Relaxed structures: Pm-3m NiAl(110) on P-6m2 MoP(0001)

4 cells of NiAl(110) on 5 of MoP(0001), with [001] along [1-100]; the film is strained by −0.1% and −2.1% in the plane and +1.1% along its normal. The learned potential PET-MAD placed the film on the substrate, for up to three pairs of terminations. DFT then relaxed up to 6 Å on each side of the interface, with the rest of the substrate held and the rest of the film rigid, and the same atoms of each slab alone.

The interface (24 Al, 20 Mo, 24 Ni and 20 P atoms), relaxed in r2SCAN+rVV10:
88
Lattice="0 5.5932 0 -8.073 -2.7966 0 0 0 38.4" pbc="T T F"
P -8.072 -0.935 7.438
P -4.843 -0.935 7.438
P -6.458 1.862 7.438
P -3.228 1.862 7.438
P -1.614 4.659 7.438
Mo -6.459 -0.003 9.029
Mo -3.23 -0.003 9.029
Mo -4.844 2.793 9.029
Mo -1.615 2.793 9.029
Mo 0 5.59 9.029
P -4.844 -0.932 10.617
P -6.458 1.864 10.617
P -3.229 1.864 10.617
P 0 1.864 10.617
P -1.615 4.661 10.617
Mo -6.458 0 12.212
Mo -3.229 0 12.212
Mo 0 0 12.212
Mo -4.844 2.797 12.212
Mo -1.615 2.797 12.212
P -8.071 -0.93 13.807
P -4.838 -0.938 13.804
P -6.462 1.867 13.806
P -3.23 1.864 13.81
P -1.622 4.655 13.804
Mo -6.437 -0.01 15.372
Mo -3.23 -0.013 15.396
Mo -4.845 2.789 15.383
Mo -1.615 2.787 15.383
Mo -0.022 5.583 15.371
P -8.024 -0.946 16.988
P -3.231 1.842 17.025
P -6.509 1.851 16.987
P -4.808 -0.956 17.057
P -1.649 4.635 17.056
Mo -6.413 0.018 18.506
Mo -0.045 0.016 18.505
Mo -4.904 2.702 18.487
Mo -1.557 2.7 18.486
Mo -3.22 0.048 18.645
Al -5.261 -1.512 20.664
Al -5.171 1.128 20.677
Al -1.292 1.125 20.677
Ni -3.23 2.609 20.676
Al -1.203 4.082 20.662
Ni -7.423 -0.269 20.752
Ni -7.116 2.533 20.754
Ni -3.233 -0.278 21.062
Ni -5.266 2.558 22.735
Ni -1.202 2.558 22.733
Al -7.276 -1.65 22.766
Ni -5.243 -0.247 22.811
Ni -1.225 -0.246 22.813
Al -7.265 1.147 22.763
Al -3.234 1.199 22.838
Al -3.235 3.898 22.871
Al -5.261 -1.656 24.837
Ni -7.242 -0.244 24.82
Al -5.261 1.163 24.831
Al -1.209 1.163 24.833
Ni -7.302 2.548 24.821
Al -1.211 3.936 24.835
Ni -3.235 -0.242 24.887
Ni -3.237 2.544 24.871
Al -7.273 -1.646 26.885
Ni -5.255 -0.248 26.894
Ni -1.218 -0.248 26.894
Al -7.273 1.151 26.885
Al -3.236 1.151 26.885
Ni -5.255 2.549 26.894
Ni -1.218 2.549 26.894
Al -3.236 3.947 26.885
Al -5.254 -1.646 28.934
Ni -7.272 -0.248 28.883
Ni -3.236 -0.248 28.883
Al -5.254 1.151 28.934
Al -1.217 1.151 28.934
Ni -7.272 2.548 28.883
Ni -3.236 2.548 28.883
Al -1.217 3.947 28.934
Ni -5.255 -0.248 30.879
Ni -1.218 -0.248 30.879
Ni -5.255 2.549 30.879
Ni -1.218 2.549 30.879
Al -7.272 -1.645 31.025
Al -7.272 1.152 31.025
Al -3.236 1.152 31.025
Al -3.236 3.948 31.025

The strained slab of Pm-3m NiAl(110) alone (24 Al and 24 Ni atoms), relaxed in r2SCAN+rVV10:
48
Lattice="0 5.5932 0 -8.073 -2.7966 0 0 0 24" pbc="T T F"
Al -5.256 -1.703 6.784
Al -5.256 1.094 6.784
Al -1.219 1.094 6.784
Al -1.219 3.891 6.784
Ni -7.274 -0.304 6.994
Ni -3.237 -0.304 6.994
Ni -7.274 2.492 6.994
Ni -3.237 2.492 6.994
Al -7.274 -1.703 8.925
Ni -5.255 -0.304 8.931
Ni -1.219 -0.304 8.931
Al -7.274 1.094 8.925
Al -3.237 1.094 8.925
Ni -5.255 2.492 8.931
Ni -1.219 2.492 8.931
Al -3.237 3.891 8.925
Al -5.255 -1.703 10.97
Ni -7.274 -0.304 10.967
Ni -3.237 -0.304 10.967
Al -5.255 1.094 10.97
Al -1.219 1.094 10.97
Ni -7.274 2.492 10.967
Ni -3.237 2.492 10.967
Al -1.219 3.891 10.97
Al -7.273 -1.703 13.012
Ni -5.255 -0.305 13.021
Ni -1.219 -0.305 13.021
Al -7.273 1.094 13.012
Al -3.237 1.094 13.012
Ni -5.255 2.492 13.021
Ni -1.219 2.492 13.021
Al -3.237 3.891 13.012
Ni -7.273 -0.305 15.01
Ni -3.236 -0.305 15.01
Ni -7.273 2.492 15.01
Ni -3.236 2.492 15.01
Al -5.254 -1.702 15.062
Al -5.254 1.094 15.062
Al -1.218 1.094 15.062
Al -1.218 3.891 15.062
Ni -5.255 -0.304 17.007
Ni -1.219 -0.304 17.007
Ni -5.255 2.492 17.007
Ni -1.219 2.492 17.007
Al -7.273 -1.702 17.152
Al -7.273 1.095 17.152
Al -3.237 1.095 17.152
Al -3.237 3.892 17.152
